Relaxed crystal structures

BaUO4 (R-3m), relaxed in r2SCAN:
{"group": "R-3m", "cell": {"a": 3.977, "c": 19.67}, "sites": [["U", "3a", 0, 0, 0], ["Ba", "3b", 0, 0, 0.5], ["O", "6c", 0, 0, 0.1], ["O", "6c", 0, 0, 0.3572]]}

BaUO4 (P21/c), relaxed in r2SCAN:
{"group": "P2_1/c", "cell": {"a": 5.889, "b": 5.877, "c": 5.778, "beta": 94.91}, "sites": [["U", "2a", 0, 0, 0], ["Ba", "2d", 0.5, 0.5, 0], ["O", "4e", 0.2958, 0.1253, 0.0762], ["O", "4e", 0.8717, 0.2099, 0.2658]]}

AcPuO4 (R-3m), relaxed in r2SCAN:
{"group": "R-3m", "cell": {"a": 3.986, "c": 19.047}, "sites": [["Pu", "3a", 0, 0, 0], ["Ac", "3b", 0, 0, 0.5], ["O", "6c", 0, 0, 0.1109], ["O", "6c", 0, 0, 0.3628]]}

AcNpO4 (P21/c), relaxed in r2SCAN:
{"group": "P2_1/c", "cell": {"a": 5.755, "b": 5.721, "c": 5.747, "beta": 94.73}, "sites": [["Np", "2a", 0, 0, 0], ["Ac", "2d", 0.5, 0.5, 0], ["O", "4e", 0.2766, 0.1718, 0.1397], ["O", "4e", 0.8104, 0.2095, 0.2506]]}

AcNpO4 (C2/c), relaxed in r2SCAN:
{"group": "I2/a", "cell": {"a": 5.629, "b": 11.459, "c": 5.9, "beta": 97.8}, "sites": [["Ac", "4e", 0.25, 0.6305, 0], ["Np", "4e", 0.25, 0.1039, 0], ["O", "8f", -0.0273, 0.0156, 0.2189], ["O", "8f", 0.4787, 0.2239, 0.1673]]}

AcPaO4 (C2/c), no spin, relaxed in r2SCAN:
{"group": "I2/a", "cell": {"a": 5.64, "b": 11.266, "c": 5.808, "beta": 93.91}, "sites": [["Ac", "4e", 0.25, 0.6281, 0], ["Pa", "4e", 0.25, 0.1145, 0], ["O", "8f", -0.0048, 0.0131, 0.2202], ["O", "8f", 0.4749, 0.2327, 0.197]]}

AcNpO4 (P21/c), relaxed in PBEsol:
{"group": "P2_1/c", "cell": {"a": 5.704, "b": 5.685, "c": 5.691, "beta": 95.18}, "sites": [["Np", "2a", 0, 0, 0], ["Ac", "2d", 0.5, 0.5, 0], ["O", "4e", 0.2817, 0.1714, 0.1377], ["O", "4e", 0.816, 0.2128, 0.2555]]}
